Relaxed structures: TlPbBr3

Films of TlPbBr3 were cut with (100) or (110) faces. Each has the bulk's composition, and bare surfaces. Indices refer to the conventional cell of the ordered crystal (Cmcm). The in-plane lattice was held at the bulk's, and all atoms relaxed.

TlPbBr3 (Cmcm), relaxed in PBEsol:
{"group": "Cmcm", "cell": {"a": 4.341, "b": 14.003, "c": 11.032}, "sites": [["Br", "4c", 0, 0.0806, 0.25], ["Br", "8f", 0, 0.357, 0.0563], ["Pb", "4a", 0, 0, 0], ["Tl", "4c", 0, 0.2484, 0.75]]}

TlPbBr3 (Cmcm), relaxed in r2SCAN:
{"group": "Cmcm", "cell": {"a": 4.412, "b": 14.255, "c": 11.187}, "sites": [["Br", "4c", 0, 0.0785, 0.25], ["Br", "8f", 0, 0.359, 0.0559], ["Pb", "4a", 0, 0, 0], ["Tl", "4c", 0, 0.2501, 0.75]]}

The (100) surface of TlPbBr3 (Cmcm), 8.7 Å film, relaxed in HSE06:
40
Lattice="14.5804 0 0 0 11.2055 0 0 0 19.5122" pbc="T T F"
Br 6.236 2.801 6.143
Br 8.344 8.404 6.143
Br 2.065 0.429 6.447
Br 2.065 5.174 6.447
Br 12.515 6.032 6.447
Br 12.515 10.776 6.447
Pb 7.29 0 6.646
Tl 11.342 2.801 6.632
Pb 7.29 5.603 6.646
Tl 3.238 8.404 6.632
Tl 3.629 2.801 8.046
Tl 10.952 8.404 8.046
Pb 0 0 8.347
Pb 0 5.603 8.347
Br 9.229 0.684 8.502
Br 9.229 4.919 8.502
Br 5.351 6.287 8.502
Br 5.351 10.521 8.502
Br 13.464 2.801 8.817
Br 1.117 8.404 8.817
Br 6.173 2.801 10.696
Br 8.407 8.404 10.696
Br 1.939 0.684 11.01
Br 1.939 4.919 11.01
Br 12.642 6.287 11.01
Br 12.642 10.521 11.01
Pb 7.29 0 11.165
Pb 7.29 5.603 11.165
Tl 10.919 2.801 11.466
Tl 3.661 8.404 11.466
Pb 0 0 12.866
Tl 4.052 2.801 12.881
Pb 0 5.603 12.866
Tl 10.529 8.404 12.881
Br 9.355 0.429 13.065
Br 9.355 5.174 13.065
Br 5.225 6.032 13.065
Br 5.225 10.776 13.065
Br 13.527 2.801 13.369
Br 1.054 8.404 13.369

The (100) surface of TlPbBr3 (Cmcm), 8.7 Å film, relaxed in PBEsol:
40
Lattice="14.0012 0 0 0 11.0316 0 0 0 19.5122" pbc="T T F"
Br 2.131 0.389 6.445
Br 5.977 2.758 6.352
Br 2.131 5.127 6.445
Br 11.871 5.905 6.445
Br 8.024 8.274 6.352
Br 11.871 10.642 6.445
Tl 10.778 2.758 6.776
Tl 3.223 8.274 6.776
Pb 7.001 0 6.873
Pb 7.001 5.516 6.873
Tl 3.385 2.758 8.18
Tl 10.616 8.274 8.18
Pb 0 0 8.293
Pb 0 5.516 8.293
Br 8.938 0.694 8.731
Br 8.938 4.822 8.731
Br 5.063 6.21 8.731
Br 5.063 10.338 8.731
Br 12.924 2.758 8.895
Br 1.077 8.274 8.895
Br 5.924 2.758 10.617
Br 8.078 8.274 10.617
Br 1.938 0.694 10.781
Br 1.938 4.822 10.781
Br 12.064 6.21 10.781
Br 12.064 10.338 10.781
Pb 7.001 0 11.22
Pb 7.001 5.516 11.22
Tl 10.386 2.758 11.333
Tl 3.615 8.274 11.333
Pb 0 0 12.639
Pb 0 5.516 12.639
Tl 3.778 2.758 12.736
Tl 10.224 8.274 12.736
Br 9.131 0.389 13.067
Br 9.131 5.127 13.067
Br 4.87 5.905 13.067
Br 4.87 10.642 13.067
Br 12.978 2.758 13.16
Br 1.023 8.274 13.16

The (100) surface of TlPbBr3 (Cmcm), 8.7 Å film, relaxed in r2SCAN:
40
Lattice="14.2551 0 0 0 11.187 0 0 0 19.5122" pbc="T T F"
Br 2.117 0.429 6.396
Br 6.083 2.797 6.363
Br 2.117 5.164 6.396
Br 12.138 6.023 6.396
Br 8.172 8.39 6.363
Br 12.138 10.758 6.396
Tl 10.969 2.797 6.678
Tl 3.286 8.39 6.678
Pb 7.128 0 6.796
Pb 7.128 5.594 6.796
Tl 3.45 2.797 8.192
Tl 10.805 8.39 8.192
Pb 0 0 8.25
Pb 0 5.594 8.25
Br 9.076 0.691 8.656
Br 9.076 4.902 8.656
Br 5.179 6.285 8.656
Br 5.179 10.496 8.656
Br 13.155 2.797 8.791
Br 1.101 8.39 8.791
Br 6.027 2.797 10.721
Br 8.228 8.39 10.721
Br 1.949 0.691 10.856
Br 1.949 4.902 10.856
Br 12.306 6.285 10.856
Br 12.306 10.496 10.856
Pb 7.128 0 11.262
Tl 10.577 2.797 11.32
Pb 7.128 5.594 11.262
Tl 3.678 8.39 11.32
Pb 0 0 12.717
Pb 0 5.594 12.717
Tl 3.842 2.797 12.834
Tl 10.413 8.39 12.834
Br 9.245 0.429 13.116
Br 13.21 2.797 13.149
Br 9.245 5.164 13.116
Br 5.01 6.023 13.116
Br 1.045 8.39 13.149
Br 5.01 10.758 13.116

The (110) surface of TlPbBr3 (Cmcm), 12.4 Å film, relaxed in HSE06:
30
Lattice="11.2055 0 0 0 7.6199 0 0 0 24.2547" pbc="T T F"
Br 0.374 6.417 6.549
Br 5.229 6.417 6.549
Tl 8.404 5.112 7.136
Br 2.801 2.236 7.303
Pb 0.064 1.238 7.893
Pb 5.539 1.238 7.893
Br 8.404 0.302 8.416
Tl 2.801 5.26 8.543
Br 6.34 4.006 9.528
Br 10.469 4.006 9.528
Br 0.658 0.161 10.455
Br 4.945 0.161 10.455
Tl 8.404 6.168 11.201
Br 2.801 3.764 11.671
Pb 0 2.672 12.127
Pb 5.603 2.672 12.127
Br 8.404 1.579 12.584
Tl 2.801 6.796 13.053
Br 6.26 5.183 13.799
Br 10.548 5.183 13.799
Br 0.737 1.338 14.727
Br 4.866 1.338 14.727
Tl 8.404 0.084 15.712
Br 2.801 5.042 15.839
Pb 5.667 4.106 16.361
Pb 11.141 4.106 16.361
Br 8.404 3.108 16.952
Tl 2.801 0.232 17.119
Br 5.976 6.547 17.706
Br 10.832 6.547 17.706

The (110) surface of TlPbBr3 (Cmcm), 12.4 Å film, relaxed in PBEsol:
30
Lattice="11.0316 0 0 0 7.3294 0 0 0 24.2547" pbc="T T F"
Br 0.332 6.083 6.637
Br 5.184 6.083 6.637
Tl 8.274 4.898 7.225
Br 2.758 2.187 7.434
Pb 0.046 1.208 7.98
Pb 5.47 1.208 7.98
Br 8.274 0.293 8.582
Tl 2.758 5.152 8.62
Br 6.249 3.88 9.554
Br 10.299 3.88 9.554
Br 0.637 0.067 10.508
Br 4.879 0.067 10.508
Tl 8.274 5.873 11.262
Br 2.758 3.645 11.624
Pb 0 2.57 12.127
Pb 5.516 2.57 12.127
Br 8.274 1.495 12.631
Tl 2.758 6.597 12.993
Br 6.153 5.073 13.747
Br 10.395 5.073 13.747
Br 0.733 1.26 14.7
Br 4.783 1.26 14.7
Tl 8.274 7.317 15.635
Br 2.758 4.847 15.673
Pb 5.562 3.932 16.274
Pb 10.985 3.932 16.274
Br 8.274 2.953 16.821
Tl 2.758 0.242 17.03
Br 5.847 6.386 17.618
Br 10.7 6.386 17.618

The (110) surface of TlPbBr3 (Cmcm), 12.4 Å film, relaxed in r2SCAN:
30
Lattice="11.187 0 0 0 7.4611 0 0 0 24.2547" pbc="T T F"
Br 0.37 6.221 6.563
Br 5.223 6.221 6.563
Tl 8.39 4.953 7.168
Br 2.797 2.195 7.42
Pb 0.045 1.217 7.895
Pb 5.549 1.217 7.895
Br 8.39 0.275 8.485
Tl 2.797 5.229 8.608
Br 6.33 3.949 9.535
Br 10.45 3.949 9.535
Br 0.636 0.108 10.454
Br 4.957 0.108 10.454
Tl 8.39 5.999 11.241
Br 2.797 3.674 11.658
Pb 0 2.616 12.127
Pb 5.594 2.616 12.127
Br 8.39 1.559 12.597
Tl 2.797 6.694 13.014
Br 6.23 5.125 13.801
Br 10.551 5.125 13.801
Br 0.737 1.283 14.72
Br 4.857 1.283 14.72
Tl 8.39 0.004 15.647
Br 2.797 4.958 15.769
Pb 5.638 4.015 16.359
Pb 11.142 4.015 16.359
Br 8.39 3.037 16.835
Tl 2.797 0.28 17.087
Br 5.964 6.472 17.692
Br 10.817 6.472 17.692
